Relaxed structures from a DFT study of interstitial H at the antiphase boundary on (110) in GaSb (F-43m)

They can include metastable forms and reference structures, such as a clean host or a free molecule. Learned potentials proposed many of the starting structures, and made any amorphous part.

A guest at one site (Ga64HSb64, charge +1), relaxed in r2SCAN:
129
Lattice="8.6727 -6.1325 0 8.6727 6.1325 0 0 0 34.7231" pbc="T T T"
Ga 6.482 -3.017 1.049
Ga 10.868 -3.017 1.049
Sb 4.343 -1.456 1.029
Sb 8.675 -1.508 0.968
Sb 13.007 -1.456 1.029
Ga 6.497 3.15 1.02
Ga 10.853 3.15 1.02
Sb 8.675 4.666 1.047
Ga 8.675 0.313 2.846
Ga 8.675 -6.093 3.226
Sb 6.51 -4.554 3.224
Sb 10.84 -4.554 3.224
Ga 4.328 0.028 3.217
Ga 13.021 0.028 3.217
Sb 6.447 1.642 3.216
Sb 10.903 1.642 3.216
H 8.675 -0.74 4.27
Ga 6.417 -3.082 5.421
Ga 10.933 -3.082 5.422
Sb 4.331 -1.455 5.423
Sb 13.018 -1.455 5.423
Ga 6.52 3.151 5.409
Ga 10.829 3.151 5.409
Sb 8.675 4.684 5.421
Sb 8.675 -1.707 5.761
Sb 6.492 1.506 7.512
Sb 10.857 1.506 7.512
Sb 15.163 1.461 7.55
Sb 2.186 1.461 7.55
Ga 4.356 -0.087 7.718
Ga 12.994 -0.087 7.718
Ga 8.675 6.059 7.707
Ga 8.675 0.011 7.807
Ga 4.344 -1.5 9.698
Ga 8.675 -1.497 9.73
Ga 13.005 -1.5 9.698
Ga 8.675 4.641 9.688
Sb 6.507 -3.048 9.871
Sb 10.843 -3.048 9.871
Sb 6.506 3.092 9.86
Sb 10.843 3.092 9.86
Sb 4.338 -0.073 11.943
Sb 13.011 -0.073 11.943
Sb 8.675 6.053 11.944
Sb 8.675 -0.07 11.967
Ga 2.167 1.446 11.979
Ga 15.183 1.446 11.979
Ga 6.504 1.453 11.97
Ga 10.845 1.453 11.97
Sb 6.506 -3.12 14.117
Sb 10.844 -3.12 14.117
Ga 4.339 -1.588 14.122
Ga 8.675 -1.593 14.136
Ga 13.01 -1.588 14.122
Sb 6.505 3.014 14.113
Sb 10.844 3.014 14.113
Ga 8.675 4.541 14.123
Sb 4.339 -0.053 16.281
Sb 8.675 -0.051 16.287
Sb 13.011 -0.053 16.281
Ga 2.171 1.475 16.283
Ga 6.505 1.477 16.28
Ga 10.844 1.477 16.28
Ga 15.179 1.475 16.283
Sb 8.675 6.08 16.28
Sb 6.507 -3.116 18.44
Sb 10.843 -3.116 18.44
Ga 4.339 -1.587 18.445
Ga 8.675 -1.588 18.449
Ga 13.011 -1.587 18.445
Sb 6.506 3.017 18.438
Sb 10.843 3.017 18.438
Ga 8.675 4.546 18.445
Sb 4.339 -0.045 20.604
Sb 8.675 -0.044 20.605
Sb 13.011 -0.045 20.604
Ga 2.17 1.484 20.604
Ga 6.506 1.485 20.602
Ga 10.843 1.485 20.602
Ga 15.179 1.484 20.604
Sb 8.675 6.088 20.604
Ga 8.675 -1.604 22.75
Sb 6.507 -3.127 22.774
Sb 10.843 -3.127 22.774
Ga 4.339 -1.603 22.75
Ga 13.011 -1.603 22.75
Sb 6.506 3.006 22.772
Sb 10.843 3.006 22.772
Ga 8.675 4.529 22.751
Sb 8.675 -6.089 24.85
Sb 4.339 0.044 24.849
Sb 8.675 0.044 24.846
Sb 13.011 0.044 24.849
Ga 6.506 -4.543 25.03
Ga 10.843 -4.543 25.03
Ga 6.507 1.591 25.028
Ga 10.843 1.591 25.028
Ga 6.506 -3.106 26.998
Ga 10.844 -3.106 26.998
Ga 6.507 3.029 26.995
Ga 10.843 3.029 26.995
Sb 4.339 -1.557 27.181
Sb 8.675 -1.558 27.175
Sb 13.011 -1.557 27.181
Sb 8.675 4.576 27.182
Ga 8.675 -6.043 29.277
Sb 6.506 -4.521 29.26
Sb 10.844 -4.521 29.26
Ga 4.34 0.087 29.275
Ga 8.675 0.091 29.262
Ga 13.01 0.087 29.275
Sb 6.506 1.614 29.256
Sb 10.844 1.614 29.256
Ga 6.505 -3.005 31.429
Ga 10.845 -3.005 31.429
Sb 4.339 -1.472 31.428
Sb 8.675 -1.477 31.405
Sb 13.011 -1.472 31.428
Ga 6.509 3.134 31.422
Ga 10.841 3.134 31.422
Sb 8.675 4.665 31.431
Ga 8.675 0.071 33.545
Ga 8.675 -6.07 33.595
Sb 6.508 -4.537 33.603
Sb 10.842 -4.537 33.603
Ga 4.342 0.073 33.579
Ga 13.008 0.073 33.579
Sb 6.508 1.602 33.593
Sb 10.842 1.602 33.593

A guest at one site (Ga64HSb64, charge +1), relaxed in r2SCAN:
129
Lattice="8.6727 -6.1325 0 8.6727 6.1325 0 0 0 34.7231" pbc="T T T"
Ga 6.503 -3.002 1.032
Ga 10.835 -3.011 1.037
Sb 4.327 -1.483 1.041
Sb 8.671 -1.476 1.043
Sb 13.003 -1.48 1.044
Ga 6.499 3.124 1.039
Ga 10.834 3.118 1.044
Sb 8.669 4.653 1.044
Ga 8.656 -6.07 3.198
Sb 10.838 -4.558 3.206
Sb 6.498 -4.537 3.202
Ga 4.335 0.043 3.202
Ga 8.668 0.051 3.205
Ga 13.007 0.066 3.192
Sb 6.494 1.574 3.201
Sb 10.834 1.588 3.219
Ga 6.499 -2.995 5.349
Ga 10.837 -2.909 5.272
Ga 6.48 3.111 5.35
Sb 4.33 -1.464 5.389
Sb 8.648 -1.443 5.404
Sb 13.028 -1.43 5.386
Ga 10.844 3.124 5.38
Sb 8.655 4.632 5.352
Sb 6.536 1.513 7.495
Sb 10.831 1.505 7.494
Sb 15.114 1.526 7.485
Sb 2.536 1.753 7.495
H 9.714 -5.305 7.647
Ga 4.443 -0.133 7.69
Ga 8.685 -0.055 7.68
Ga 12.976 -0.061 7.68
Ga 8.328 5.812 7.684
Ga 4.346 -1.494 9.704
Ga 8.66 -1.464 9.663
Ga 13.035 -1.434 9.695
Sb 10.855 3.082 9.845
Ga 8.666 4.589 9.756
Sb 6.516 -3.047 9.854
Sb 10.862 -2.973 9.916
Sb 6.479 3.069 9.867
Sb 8.682 -0.072 11.936
Sb 8.68 6.076 11.949
Sb 4.347 -0.08 11.95
Sb 13.026 -0.049 11.956
Ga 2.189 1.449 11.978
Ga 6.51 1.445 11.985
Ga 10.846 1.461 11.97
Ga 15.188 1.472 11.979
Sb 6.517 -3.108 14.121
Sb 10.848 -3.113 14.115
Ga 4.34 -1.591 14.132
Ga 8.682 -1.578 14.123
Ga 13.017 -1.582 14.124
Sb 6.512 3.02 14.115
Sb 10.844 3.015 14.116
Ga 8.682 4.55 14.125
Sb 4.343 -0.049 16.284
Sb 8.68 -0.049 16.284
Sb 13.015 -0.05 16.284
Ga 2.175 1.48 16.285
Ga 6.512 1.481 16.285
Ga 10.847 1.479 16.287
Ga 15.184 1.48 16.286
Sb 8.679 6.083 16.284
Sb 6.509 -3.116 18.444
Sb 10.846 -3.115 18.443
Sb 6.51 3.017 18.443
Sb 10.847 3.018 18.444
Ga 4.342 -1.585 18.452
Ga 8.677 -1.587 18.451
Ga 13.015 -1.586 18.451
Ga 8.678 4.546 18.451
Sb 4.34 -0.046 20.611
Sb 8.677 -0.047 20.61
Sb 13.013 -0.047 20.61
Ga 2.172 1.483 20.61
Ga 6.509 1.483 20.611
Ga 10.845 1.483 20.611
Ga 15.181 1.483 20.611
Sb 8.677 6.086 20.61
Sb 6.507 -3.131 22.781
Sb 10.843 -3.131 22.781
Ga 4.339 -1.607 22.759
Ga 8.675 -1.607 22.759
Ga 13.012 -1.607 22.759
Sb 6.507 3.002 22.781
Sb 10.844 3.002 22.781
Ga 8.675 4.526 22.759
Sb 8.674 -6.095 24.858
Sb 4.338 0.037 24.858
Sb 8.674 0.037 24.858
Sb 13.01 0.037 24.858
Ga 6.506 -4.547 25.039
Ga 10.842 -4.547 25.039
Ga 6.506 1.585 25.039
Ga 10.842 1.585 25.039
Ga 6.505 -3.112 27.008
Ga 10.841 -3.112 27.008
Ga 6.505 3.02 27.008
Ga 10.841 3.02 27.008
Sb 4.336 -1.564 27.191
Sb 8.673 -1.564 27.19
Sb 13.009 -1.564 27.191
Sb 8.673 4.568 27.191
Ga 8.671 -6.053 29.289
Sb 6.503 -4.529 29.266
Sb 10.84 -4.529 29.267
Ga 4.335 0.079 29.288
Ga 8.671 0.08 29.288
Ga 13.008 0.079 29.288
Sb 6.503 1.603 29.267
Sb 10.84 1.604 29.268
Ga 6.502 -3.012 31.436
Ga 10.838 -3.01 31.436
Sb 4.334 -1.481 31.439
Sb 8.67 -1.481 31.439
Sb 13.007 -1.481 31.439
Ga 6.502 3.121 31.437
Ga 10.839 3.122 31.437
Sb 8.67 4.651 31.439
Ga 8.668 -6.076 33.597
Sb 6.5 -4.546 33.604
Sb 10.837 -4.546 33.604
Ga 4.333 0.058 33.597
Ga 8.67 0.059 33.596
Ga 13.004 0.057 33.598
Sb 6.501 1.587 33.606
Sb 10.837 1.588 33.606

A guest at one site (Ga64HSb64, charge +1), relaxed in r2SCAN:
129
Lattice="8.6727 -6.1325 0 8.6727 6.1325 0 0 0 34.7231" pbc="T T T"
Ga 6.51 -2.991 1.026
Ga 10.842 -2.997 0.998
Sb 4.337 -1.469 1.043
Sb 8.676 -1.463 1.032
Sb 13.008 -1.463 1.032
Ga 6.502 3.141 1.026
Ga 10.842 3.132 1.041
Sb 8.675 4.664 1.043
Sb 10.842 -4.574 3.147
Ga 8.65 -6.083 3.213
Sb 6.51 -4.522 3.198
Ga 4.362 0.05 3.213
Ga 8.665 0.085 3.181
Ga 13.02 0.085 3.181
Sb 6.501 1.61 3.198
Sb 10.842 1.603 3.217
Ga 10.842 -2.743 5.012
Ga 6.498 -3.003 5.364
Sb 4.335 -1.464 5.399
Sb 8.621 -1.403 5.384
Sb 13.063 -1.402 5.384
Ga 6.514 3.129 5.364
Ga 10.842 3.133 5.384
Sb 8.677 4.668 5.399
H 10.844 -3.687 6.528
Sb 6.53 1.519 7.502
Sb 10.842 1.51 7.502
Sb 15.155 1.519 7.502
Ga 4.464 -0.14 7.701
Ga 8.691 -0.052 7.693
Ga 12.994 -0.052 7.693
Ga 8.548 5.993 7.701
Sb 2.17 1.243 7.841
Ga 4.352 -1.517 9.713
Ga 8.655 -1.482 9.672
Ga 13.03 -1.482 9.672
Ga 8.659 4.616 9.713
Sb 6.516 -3.062 9.872
Sb 10.842 -3.012 9.942
Sb 6.497 3.07 9.872
Sb 10.842 3.085 9.855
Sb 8.677 -0.079 11.938
Sb 13.008 -0.079 11.938
Sb 4.336 -0.081 11.953
Ga 2.17 1.445 12.025
Ga 6.505 1.438 11.985
Ga 15.18 1.438 11.985
Ga 10.842 1.452 11.971
Sb 8.676 6.051 11.953
Sb 6.506 -3.123 14.118
Sb 10.842 -3.119 14.148
Ga 4.336 -1.597 14.131
Ga 8.672 -1.59 14.123
Ga 13.012 -1.59 14.123
Sb 6.506 3.009 14.118
Sb 10.842 3.005 14.118
Ga 8.676 4.535 14.131
Sb 4.338 -0.058 16.287
Sb 8.672 -0.056 16.283
Sb 13.012 -0.056 16.283
Ga 2.17 1.468 16.305
Ga 6.505 1.473 16.288
Ga 10.842 1.47 16.287
Ga 15.18 1.473 16.288
Sb 8.673 6.074 16.287
Sb 6.506 -3.121 18.445
Sb 6.505 3.012 18.445
Sb 10.842 3.011 18.443
Sb 10.842 -3.118 18.453
Ga 4.338 -1.593 18.453
Ga 8.673 -1.59 18.45
Ga 13.011 -1.591 18.45
Ga 8.674 4.54 18.453
Sb 4.337 -0.05 20.61
Sb 8.674 -0.049 20.608
Sb 13.01 -0.049 20.608
Ga 2.169 1.48 20.615
Ga 6.505 1.48 20.611
Ga 10.842 1.48 20.61
Ga 15.179 1.48 20.611
Sb 8.674 6.083 20.61
Sb 6.506 -3.131 22.779
Sb 10.842 -3.13 22.781
Ga 4.338 -1.608 22.759
Ga 8.674 -1.607 22.757
Ga 13.01 -1.607 22.757
Sb 6.505 3.002 22.779
Sb 10.842 3.001 22.779
Ga 8.674 4.525 22.759
Sb 8.674 -6.093 24.856
Sb 4.337 0.039 24.856
Sb 8.674 0.04 24.854
Sb 13.01 0.04 24.854
Ga 6.506 -4.546 25.036
Ga 10.842 -4.546 25.036
Ga 6.505 1.587 25.036
Ga 10.842 1.587 25.036
Ga 6.506 -3.107 27.003
Ga 10.842 -3.107 27
Ga 6.505 3.025 27.003
Ga 10.842 3.024 27.004
Sb 4.338 -1.561 27.188
Sb 8.674 -1.56 27.186
Sb 13.01 -1.56 27.186
Sb 8.674 4.572 27.188
Ga 8.673 -6.047 29.284
Sb 6.506 -4.522 29.262
Sb 10.842 -4.525 29.257
Ga 4.338 0.085 29.284
Ga 8.674 0.087 29.281
Ga 13.01 0.087 29.281
Sb 6.505 1.61 29.262
Sb 10.842 1.61 29.264
Ga 6.507 -3.003 31.429
Ga 10.842 -3 31.418
Sb 4.339 -1.473 31.436
Sb 8.674 -1.471 31.431
Sb 13.01 -1.471 31.431
Ga 6.505 3.129 31.429
Ga 10.842 3.132 31.431
Sb 8.673 4.659 31.436
Ga 8.672 -6.067 33.594
Sb 6.506 -4.535 33.599
Sb 10.842 -4.54 33.578
Ga 4.34 0.066 33.594
Ga 8.676 0.071 33.586
Ga 13.008 0.071 33.586
Sb 6.506 1.597 33.599
Sb 10.842 1.602 33.601

A guest at one site (Ga64HSb64, charge +1), relaxed in r2SCAN:
129
Lattice="8.6727 -6.1325 0 8.6727 6.1325 0 0 0 34.7231" pbc="T T T"
Ga 6.508 -3.033 1.041
Ga 10.842 -3.024 1.015
Sb 4.337 -1.509 1.033
Sb 8.673 -1.499 1.049
Sb 13.011 -1.499 1.049
Ga 6.503 3.1 1.041
Ga 10.842 3.094 1.044
Sb 8.675 4.624 1.033
Ga 8.669 -6.111 3.192
Sb 6.509 -4.577 3.204
Sb 10.842 -4.583 3.171
Ga 4.342 0.021 3.192
Ga 8.672 0.028 3.217
Ga 13.011 0.028 3.217
Sb 6.502 1.555 3.205
Sb 10.842 1.556 3.215
Ga 10.842 -2.969 5.279
Ga 6.521 -3.037 5.357
Sb 4.355 -1.518 5.355
Sb 8.661 -1.473 5.411
Sb 13.022 -1.473 5.411
Ga 6.49 3.095 5.357
Ga 10.842 3.113 5.358
Sb 8.656 4.615 5.355
Sb 2.169 1.261 7.125
Sb 6.504 1.498 7.493
Sb 10.842 1.509 7.491
Sb 15.179 1.498 7.493
Ga 4.382 -0.124 7.628
Ga 8.628 6.008 7.629
Ga 8.685 -0.047 7.675
Ga 12.998 -0.047 7.675
H 10.842 -3.83 8.665
Ga 4.325 -1.481 9.655
Ga 8.628 -1.404 9.701
Ga 13.055 -1.405 9.702
Ga 8.685 4.651 9.655
Sb 6.507 -3.026 9.837
Sb 6.504 3.106 9.838
Sb 10.842 3.094 9.839
Sb 10.842 -2.79 10.204
Sb 4.349 -0.056 11.919
Sb 8.661 6.077 11.92
Sb 8.656 -0.011 11.975
Sb 13.027 -0.011 11.975
Ga 6.489 1.508 11.973
Ga 10.841 1.491 11.972
Ga 15.193 1.509 11.973
Ga 2.169 1.44 12.051
Sb 6.509 -3.084 14.126
Ga 4.338 -1.557 14.113
Ga 8.668 -1.55 14.138
Ga 13.014 -1.55 14.138
Sb 6.502 3.048 14.126
Sb 10.841 3.048 14.115
Ga 8.672 4.576 14.113
Sb 10.841 -3.078 14.159
Sb 4.338 -0.03 16.281
Sb 8.674 -0.02 16.297
Sb 13.009 -0.02 16.297
Ga 2.169 1.496 16.316
Ga 6.503 1.504 16.289
Ga 10.841 1.51 16.287
Ga 15.18 1.504 16.289
Sb 8.672 6.103 16.281
Sb 6.506 -3.096 18.449
Ga 4.338 -1.567 18.45
Sb 6.504 3.036 18.449
Sb 10.842 3.039 18.449
Ga 8.672 4.565 18.45
Sb 10.842 -3.091 18.463
Ga 8.672 -1.565 18.458
Ga 13.011 -1.565 18.458
Sb 4.338 -0.033 20.613
Sb 8.673 -0.03 20.619
Sb 13.01 -0.03 20.619
Ga 2.169 1.493 20.621
Ga 6.505 1.499 20.614
Ga 10.842 1.499 20.613
Ga 15.179 1.499 20.614
Sb 8.672 6.099 20.613
Sb 6.506 -3.121 22.787
Sb 10.842 -3.119 22.79
Ga 4.338 -1.599 22.759
Ga 8.673 -1.597 22.763
Ga 13.011 -1.597 22.763
Sb 6.505 3.011 22.787
Sb 10.842 3.011 22.786
Ga 8.674 4.534 22.759
Sb 8.673 -6.093 24.862
Sb 4.338 0.039 24.862
Sb 8.674 0.041 24.864
Sb 13.01 0.041 24.864
Ga 6.506 -4.545 25.041
Ga 10.842 -4.548 25.041
Ga 6.505 1.587 25.041
Ga 10.842 1.587 25.041
Ga 6.506 -3.116 27.012
Ga 10.842 -3.113 27.012
Ga 6.505 3.016 27.012
Ga 10.842 3.016 27.013
Sb 4.338 -1.57 27.189
Sb 8.674 -1.569 27.191
Sb 13.011 -1.569 27.191
Sb 8.674 4.563 27.189
Ga 8.673 -6.064 29.29
Sb 6.506 -4.54 29.266
Sb 10.842 -4.543 29.263
Ga 4.338 0.068 29.29
Ga 8.674 0.07 29.294
Ga 13.01 0.07 29.294
Sb 6.506 1.592 29.267
Sb 10.842 1.592 29.267
Ga 6.507 -3.028 31.439
Ga 10.842 -3.022 31.432
Sb 4.338 -1.499 31.435
Sb 8.673 -1.496 31.44
Sb 13.011 -1.496 31.44
Ga 6.505 3.105 31.439
Ga 10.842 3.105 31.441
Sb 8.674 4.633 31.435
Ga 8.673 -6.097 33.595
Sb 6.507 -4.565 33.604
Sb 10.842 -4.57 33.59
Ga 4.339 0.036 33.595
Ga 8.673 0.038 33.604
Ga 13.012 0.038 33.604
Sb 6.505 1.567 33.604
Sb 10.842 1.565 33.604
